Relaxed surfaces of MgZn4O5 (P3m1)

Miller indices refer to the conventional cell with roughly a = 3.2 Å, c = 25.9 Å. A slab's termination, or an adsorbate's site, needn't be the most stable one. Unless it was free, the lattice is the bulk crystal's, which may come from another functional.

A (10-10) slab (8 Mg, 40 O and 32 Zn atoms), relaxed in r2SCAN+rVV10 with the first 40 atoms held:
80
Lattice="3.2392 0 0 0 25.8462 0 0 0 23.6709" pbc="T T F"
O 1.62 3.172 9.965
Mg 1.62 5.142 9.965
O 1.62 8.299 9.965
Zn 1.62 10.281 9.965
O 1.62 13.487 9.965
Zn 1.62 15.468 9.965
O 1.62 18.671 9.965
Zn 1.62 20.65 9.965
O 1.62 23.872 9.965
Mg 1.62 25.842 9.965
O 0 0.565 10.9
Zn 0 2.538 10.9
O 0 5.709 10.9
Zn 0 7.685 10.9
O 0 10.893 10.9
Zn 0 12.874 10.9
O 0 16.08 10.9
Zn 0 18.06 10.9
O 0 21.262 10.9
Zn 0 23.239 10.9
O 0 3.172 12.771
Mg 0 5.142 12.771
O 0 8.299 12.771
Zn 0 10.281 12.771
O 0 13.487 12.771
Zn 0 15.468 12.771
O 0 18.671 12.771
Zn 0 20.65 12.771
O 0 23.872 12.771
Mg 0 25.842 12.771
O 1.62 0.565 13.706
Zn 1.62 2.538 13.706
O 1.62 5.709 13.706
Zn 1.62 7.685 13.706
O 1.62 10.893 13.706
Zn 1.62 12.874 13.706
O 1.62 16.08 13.706
Zn 1.62 18.06 13.706
O 1.62 21.262 13.706
Zn 1.62 23.239 13.706
O 0 3.135 7.146
O 0 8.22 7.168
O 0 13.453 7.2
O 0 18.683 7.197
O 0 23.924 7.187
Mg 0 5.001 7.305
Mg 0 25.788 7.316
Zn 0 10.051 7.456
Zn 0 15.279 7.473
Zn 0 20.511 7.477
Zn 1.62 2.576 8.029
Zn 1.62 7.666 8.045
Zn 1.62 12.865 8.023
Zn 1.62 18.087 8.013
Zn 1.62 23.316 7.998
O 1.62 0.597 8.078
O 1.62 5.684 8.056
O 1.62 10.873 8.056
O 1.62 16.099 8.069
O 1.62 21.318 8.081
O 1.62 3.209 15.594
O 1.62 8.361 15.583
O 1.62 13.517 15.592
O 1.62 18.686 15.599
Zn 1.62 20.661 15.649
O 1.62 23.875 15.603
Mg 1.62 25.837 15.649
Mg 1.62 5.162 15.656
Zn 1.62 10.325 15.66
Zn 1.62 15.492 15.653
Zn 0 2.397 16.22
Zn 0 7.574 16.234
Zn 0 12.724 16.222
Zn 0 17.887 16.219
Zn 0 23.054 16.206
O 0 0.585 16.446
O 0 5.761 16.453
O 0 10.903 16.494
O 0 16.063 16.489
O 0 21.235 16.484

A (11-20) slab (14 Mg, 70 O and 56 Zn atoms), relaxed in r2SCAN+rVV10:
140
Lattice="5.6105 0 0 0 25.8462 0 0 0 24.0377" pbc="T T F"
O 5.572 3.186 7.138
O 5.579 8.301 7.145
O 1.864 0.62 7.178
Mg 0.088 5.069 7.215
O 1.863 5.735 7.173
O 1.903 10.908 7.171
O 5.578 13.51 7.17
O 1.91 16.105 7.172
O 5.58 18.702 7.171
O 1.903 21.316 7.178
O 5.575 23.93 7.165
Mg 0.088 25.81 7.217
Zn 1.664 2.45 7.424
Zn 1.684 7.567 7.402
Zn 0.211 10.135 7.403
Zn 1.656 12.741 7.41
Zn 0.218 15.342 7.41
Zn 1.66 17.937 7.412
Zn 0.22 20.534 7.411
Zn 1.633 23.148 7.43
Mg 2.821 0.005 8.734
Zn 4.66 2.557 8.737
Mg 2.825 5.148 8.739
O 4.694 5.722 8.747
Zn 4.655 7.691 8.744
Zn 2.847 10.3 8.747
Zn 4.645 12.885 8.745
Zn 2.846 15.479 8.745
Zn 4.642 18.078 8.744
Zn 2.845 20.679 8.741
Zn 4.652 23.272 8.731
O 4.687 0.588 8.754
O 2.802 3.192 8.799
O 2.802 8.326 8.787
O 4.704 10.907 8.786
O 2.79 13.5 8.789
O 4.698 16.099 8.791
O 2.791 18.698 8.79
O 4.699 21.292 8.791
O 2.792 23.886 8.798
Mg 0.009 0.008 10.388
O 1.889 0.575 10.391
Zn 1.868 2.538 10.426
O 5.61 3.178 10.39
Mg 0.016 5.152 10.389
O 1.894 5.73 10.39
Zn 1.87 7.698 10.421
O 5.608 8.311 10.388
Zn 0.023 10.292 10.423
O 1.892 10.906 10.395
Zn 1.859 12.887 10.424
O 5.6 13.497 10.393
Zn 0.02 15.48 10.422
O 1.889 16.09 10.393
Zn 1.86 18.074 10.421
O 5.6 18.681 10.393
Zn 0.017 20.665 10.42
O 1.888 21.268 10.396
Zn 1.858 23.246 10.426
O 5.602 23.878 10.393
Mg 2.818 0.006 12.019
O 4.692 0.579 12.019
Zn 4.689 2.547 12.019
O 2.818 3.186 12.019
Mg 2.822 5.155 12.019
O 4.697 5.728 12.019
Zn 4.687 7.699 12.019
O 2.818 8.323 12.019
Zn 2.818 10.302 12.019
O 4.687 10.913 12.019
Zn 4.677 12.896 12.019
O 2.808 13.506 12.019
Zn 2.813 15.491 12.019
O 4.683 16.096 12.019
Zn 4.678 18.08 12.019
O 2.808 18.684 12.019
Zn 2.813 20.668 12.019
O 4.681 21.277 12.019
Zn 4.682 23.258 12.019
O 2.81 23.88 12.019
Mg 0.009 0.008 13.65
O 1.889 0.575 13.647
Zn 1.868 2.538 13.611
O 5.61 3.178 13.648
Mg 0.016 5.152 13.648
O 1.894 5.73 13.648
Zn 1.87 7.698 13.616
O 5.608 8.311 13.649
Zn 0.023 10.292 13.615
O 1.892 10.906 13.642
Zn 1.859 12.887 13.614
O 5.6 13.497 13.645
Zn 0.02 15.48 13.615
O 1.889 16.09 13.645
Zn 1.86 18.074 13.617
O 5.6 18.681 13.645
Zn 0.017 20.665 13.618
O 1.888 21.268 13.642
Zn 1.858 23.246 13.611
O 5.602 23.878 13.645
O 2.802 3.192 15.239
O 2.79 13.5 15.249
O 4.698 16.099 15.247
O 2.791 18.698 15.248
O 4.699 21.292 15.247
O 2.792 23.886 15.24
Mg 2.821 0.005 15.304
O 4.687 0.588 15.284
Zn 4.66 2.557 15.301
Mg 2.825 5.148 15.299
O 4.694 5.722 15.291
Zn 4.655 7.691 15.294
O 2.802 8.326 15.251
Zn 2.847 10.3 15.29
O 4.704 10.907 15.252
Zn 4.645 12.885 15.293
Zn 2.846 15.479 15.293
Zn 4.642 18.078 15.293
Zn 2.845 20.679 15.297
Zn 4.652 23.272 15.307
Zn 1.664 2.45 16.614
Zn 1.684 7.567 16.636
Zn 0.211 10.135 16.635
Zn 1.656 12.741 16.627
Zn 0.218 15.342 16.627
Zn 1.66 17.937 16.626
Zn 0.22 20.534 16.627
Zn 1.633 23.148 16.607
Mg 0.088 5.069 16.823
Mg 0.088 25.81 16.821
O 1.864 0.62 16.86
O 5.572 3.186 16.899
O 1.863 5.735 16.864
O 5.579 8.301 16.893
O 1.903 10.908 16.867
O 5.578 13.51 16.867
O 1.91 16.105 16.865
O 5.58 18.702 16.867
O 1.903 21.316 16.86
O 5.575 23.93 16.872

A (10-10) slab (12 Mg, 60 O and 48 Zn atoms), relaxed in r2SCAN+rVV10 with the first 40 atoms held:
120
Lattice="3.2392 0 0 0 25.8462 0 0 0 29.2814" pbc="T T F"
O 0 3.172 12.771
Mg 0 5.142 12.771
O 0 8.299 12.771
Zn 0 10.281 12.771
O 0 13.487 12.771
Zn 0 15.468 12.771
O 0 18.671 12.771
Zn 0 20.65 12.771
O 0 23.872 12.771
Mg 0 25.842 12.771
O 1.62 0.565 13.706
Zn 1.62 2.538 13.706
O 1.62 5.709 13.706
Zn 1.62 7.685 13.706
O 1.62 10.893 13.706
Zn 1.62 12.874 13.706
O 1.62 16.08 13.706
Zn 1.62 18.06 13.706
O 1.62 21.262 13.706
Zn 1.62 23.239 13.706
O 1.62 3.172 15.576
Mg 1.62 5.142 15.576
O 1.62 8.299 15.576
Zn 1.62 10.281 15.576
O 1.62 13.487 15.576
Zn 1.62 15.468 15.576
O 1.62 18.671 15.576
Zn 1.62 20.65 15.576
O 1.62 23.872 15.576
Mg 1.62 25.842 15.576
O 0 0.565 16.511
Zn 0 2.538 16.511
O 0 5.709 16.511
Zn 0 7.685 16.511
O 0 10.893 16.511
Zn 0 12.874 16.511
O 0 16.08 16.511
Zn 0 18.06 16.511
O 0 21.262 16.511
Zn 0 23.239 16.511
O 0 3.125 7.149
O 0 8.215 7.17
O 0 13.446 7.208
O 0 18.673 7.209
O 0 23.915 7.196
Mg 0 4.99 7.326
Mg 0 25.779 7.335
Zn 0 10.04 7.503
Zn 0 15.267 7.524
Zn 0 20.496 7.524
Zn 1.62 2.565 8.027
Zn 1.62 7.652 8.034
Zn 1.62 12.844 8.014
Zn 1.62 18.068 8.013
Zn 1.62 23.299 7.997
O 1.62 0.589 8.096
O 1.62 5.672 8.077
O 1.62 10.859 8.104
O 1.62 16.086 8.12
O 1.62 21.309 8.123
O 1.62 3.172 9.963
Mg 1.62 5.129 9.992
O 1.62 8.296 9.954
Zn 1.62 10.264 10.032
O 1.62 13.481 9.959
Zn 1.62 15.453 10.032
O 1.62 18.682 9.964
Zn 1.62 20.656 10.025
O 1.62 23.875 9.969
Mg 1.62 25.838 9.987
O 0 0.576 10.901
Zn 0 2.543 10.887
O 0 5.722 10.895
Zn 0 7.694 10.893
O 0 10.903 10.903
Zn 0 12.895 10.887
O 0 16.092 10.907
Zn 0 18.087 10.882
O 0 21.277 10.913
Zn 0 23.266 10.877
Mg 0 0.014 18.403
O 0 3.175 18.382
Mg 0 5.155 18.407
O 0 8.312 18.374
Zn 0 10.294 18.399
O 0 13.507 18.367
Zn 0 15.487 18.396
O 0 18.686 18.372
Zn 0 20.667 18.393
O 0 23.883 18.375
Zn 1.62 12.866 19.243
Zn 1.62 18.045 19.245
Zn 1.62 23.219 19.239
O 1.62 0.568 19.339
Zn 1.62 2.524 19.277
O 1.62 5.722 19.336
Zn 1.62 7.68 19.277
O 1.62 10.908 19.31
O 1.62 16.086 19.315
O 1.62 21.263 19.316
O 1.62 13.511 21.147
O 1.62 3.2 21.176
O 1.62 8.358 21.164
O 1.62 18.674 21.155
O 1.62 23.86 21.157
Mg 1.62 5.153 21.283
Zn 1.62 10.318 21.269
Zn 1.62 15.476 21.266
Zn 1.62 20.64 21.265
Mg 1.62 25.817 21.275
Zn 0 2.384 21.802
Zn 0 7.57 21.815
Zn 0 12.719 21.777
Zn 0 17.875 21.776
Zn 0 23.04 21.759
O 0 0.575 22.062
O 0 5.76 22.07
O 0 10.904 22.091
O 0 16.058 22.088
O 0 21.227 22.082

A (11-20) slab (22 Mg, 110 O and 88 Zn atoms), relaxed in r2SCAN+rVV10 with the first 60 atoms held:
220
Lattice="5.6105 0 0 0 25.8462 0 0 0 30.5162" pbc="T T F"
O 1.87 0.565 13.638
Zn 1.87 2.538 13.638
O 0 3.172 13.638
Mg 0 5.142 13.638
O 1.87 5.709 13.638
Zn 1.87 7.685 13.638
O 0 8.299 13.638
Zn 0 10.281 13.638
O 1.87 10.893 13.638
Zn 1.87 12.874 13.638
O 0 13.487 13.638
Zn 0 15.468 13.638
O 1.87 16.08 13.638
Zn 1.87 18.06 13.638
O 0 18.671 13.638
Zn 0 20.65 13.638
O 1.87 21.262 13.638
Zn 1.87 23.239 13.638
O 0 23.872 13.638
Mg 0 25.842 13.638
O 4.675 0.565 15.258
Zn 4.675 2.538 15.258
O 2.805 3.172 15.258
Mg 2.805 5.142 15.258
O 4.675 5.709 15.258
Zn 4.675 7.685 15.258
O 2.805 8.299 15.258
Zn 2.805 10.281 15.258
O 4.675 10.893 15.258
Zn 4.675 12.874 15.258
O 2.805 13.487 15.258
Zn 2.805 15.468 15.258
O 4.675 16.08 15.258
Zn 4.675 18.06 15.258
O 2.805 18.671 15.258
Zn 2.805 20.65 15.258
O 4.675 21.262 15.258
Zn 4.675 23.239 15.258
O 2.805 23.872 15.258
Mg 2.805 25.842 15.258
O 1.87 0.565 16.878
Zn 1.87 2.538 16.878
O 0 3.172 16.878
Mg 0 5.142 16.878
O 1.87 5.709 16.878
Zn 1.87 7.685 16.878
O 0 8.299 16.878
Zn 0 10.281 16.878
O 1.87 10.893 16.878
Zn 1.87 12.874 16.878
O 0 13.487 16.878
Zn 0 15.468 16.878
O 1.87 16.08 16.878
Zn 1.87 18.06 16.878
O 0 18.671 16.878
Zn 0 20.65 16.878
O 1.87 21.262 16.878
Zn 1.87 23.239 16.878
O 0 23.872 16.878
Mg 0 25.842 16.878
O 5.567 3.18 7.133
O 5.574 8.296 7.144
O 1.859 0.614 7.174
Mg 0.082 5.064 7.208
O 1.856 5.729 7.169
O 1.899 10.902 7.175
O 5.575 13.505 7.175
O 1.908 16.1 7.178
O 5.578 18.697 7.176
O 1.901 21.31 7.183
O 5.572 23.924 7.166
Mg 0.084 25.804 7.212
Zn 1.659 2.445 7.422
Zn 1.679 7.561 7.404
Zn 0.208 10.13 7.407
Zn 1.653 12.734 7.418
Zn 0.217 15.336 7.418
Zn 1.658 17.931 7.42
Zn 0.218 20.528 7.418
Zn 1.63 23.142 7.436
Mg 2.815 0 8.73
O 4.681 0.582 8.747
Zn 4.655 2.552 8.731
Mg 2.818 5.142 8.734
O 4.687 5.714 8.739
Zn 4.649 7.685 8.742
Zn 4.641 12.877 8.749
Zn 2.844 15.471 8.749
Zn 4.64 18.071 8.749
Zn 2.843 20.673 8.745
Zn 4.648 23.266 8.731
O 2.796 3.185 8.799
O 2.795 8.318 8.79
Zn 2.842 10.292 8.751
O 4.7 10.899 8.791
O 2.787 13.493 8.797
O 4.696 16.093 8.799
O 2.788 18.693 8.798
O 4.697 21.286 8.798
O 2.789 23.881 8.804
Mg 0.003 0.003 10.381
O 1.882 0.569 10.385
Zn 1.863 2.533 10.429
O 5.604 3.17 10.385
Mg 0.007 5.145 10.382
O 1.884 5.721 10.384
Zn 1.864 7.69 10.426
O 5.601 8.302 10.386
Zn 0.016 10.283 10.431
O 1.885 10.896 10.399
Zn 1.857 12.877 10.435
O 5.598 13.489 10.396
Zn 0.016 15.471 10.432
O 1.885 16.083 10.397
Zn 1.858 18.066 10.431
O 5.599 18.676 10.397
Zn 0.013 20.659 10.429
O 1.884 21.264 10.4
Zn 1.857 23.241 10.435
O 5.6 23.872 10.394
Mg 2.808 0 12.011
O 4.682 0.571 12.011
Zn 4.682 2.539 12.011
O 2.81 3.174 12.026
Mg 2.809 5.144 12.011
O 4.683 5.717 12.008
Zn 4.679 7.688 12.014
O 2.81 8.308 12.026
Zn 2.809 10.287 12.02
O 4.677 10.9 12.026
Zn 4.675 12.882 12.018
O 2.807 13.495 12.029
Zn 2.808 15.476 12.018
O 4.676 16.086 12.028
Zn 4.676 18.067 12.017
O 2.808 18.676 12.029
Zn 2.808 20.658 12.018
O 4.676 21.269 12.029
Zn 4.679 23.248 12.013
O 2.808 23.874 12.03
Mg 2.808 0 18.505
O 4.682 0.571 18.506
Zn 4.682 2.539 18.506
O 2.81 3.174 18.49
Mg 2.809 5.144 18.505
O 4.683 5.717 18.508
Zn 4.679 7.688 18.502
O 2.81 8.308 18.49
Zn 2.809 10.287 18.496
O 4.677 10.9 18.49
Zn 4.675 12.882 18.498
O 2.807 13.495 18.487
Zn 2.808 15.476 18.498
O 4.676 16.086 18.488
Zn 4.676 18.067 18.499
O 2.808 18.676 18.487
Zn 2.808 20.658 18.498
O 4.676 21.269 18.487
Zn 4.679 23.248 18.503
O 2.808 23.874 18.486
Mg 0.003 0.003 20.135
O 1.882 0.569 20.131
Zn 1.863 2.533 20.087
O 5.604 3.17 20.131
Mg 0.007 5.145 20.135
O 1.884 5.721 20.133
Zn 1.864 7.69 20.09
O 5.601 8.302 20.13
Zn 0.016 10.283 20.085
O 1.885 10.896 20.118
Zn 1.857 12.877 20.082
O 5.598 13.489 20.12
Zn 0.016 15.471 20.084
O 1.885 16.083 20.12
Zn 1.858 18.066 20.086
O 5.599 18.676 20.119
Zn 0.013 20.659 20.087
O 1.884 21.264 20.116
Zn 1.857 23.241 20.082
O 5.6 23.872 20.122
O 2.796 3.185 21.717
O 2.795 8.318 21.726
O 4.7 10.899 21.725
O 2.787 13.493 21.719
O 4.696 16.093 21.717
O 2.788 18.693 21.718
O 4.697 21.286 21.718
O 2.789 23.881 21.713
Mg 2.815 0 21.786
O 4.681 0.582 21.769
Zn 4.655 2.552 21.786
Mg 2.818 5.142 21.782
O 4.687 5.714 21.777
Zn 4.649 7.685 21.774
Zn 2.842 10.292 21.765
Zn 4.641 12.877 21.768
Zn 2.844 15.471 21.767
Zn 4.64 18.071 21.768
Zn 2.843 20.673 21.771
Zn 4.648 23.266 21.785
Zn 1.659 2.445 23.094
Zn 1.679 7.561 23.113
Zn 0.208 10.13 23.109
Zn 1.653 12.734 23.098
Zn 0.217 15.336 23.098
Zn 1.658 17.931 23.096
Zn 0.218 20.528 23.098
Zn 1.63 23.142 23.081
O 1.859 0.614 23.342
Mg 0.082 5.064 23.308
O 1.856 5.729 23.347
O 1.899 10.902 23.341
O 5.575 13.505 23.341
O 1.908 16.1 23.339
O 5.578 18.697 23.34
O 1.901 21.31 23.333
O 5.572 23.924 23.35
Mg 0.084 25.804 23.304
O 5.567 3.18 23.383
O 5.574 8.296 23.372
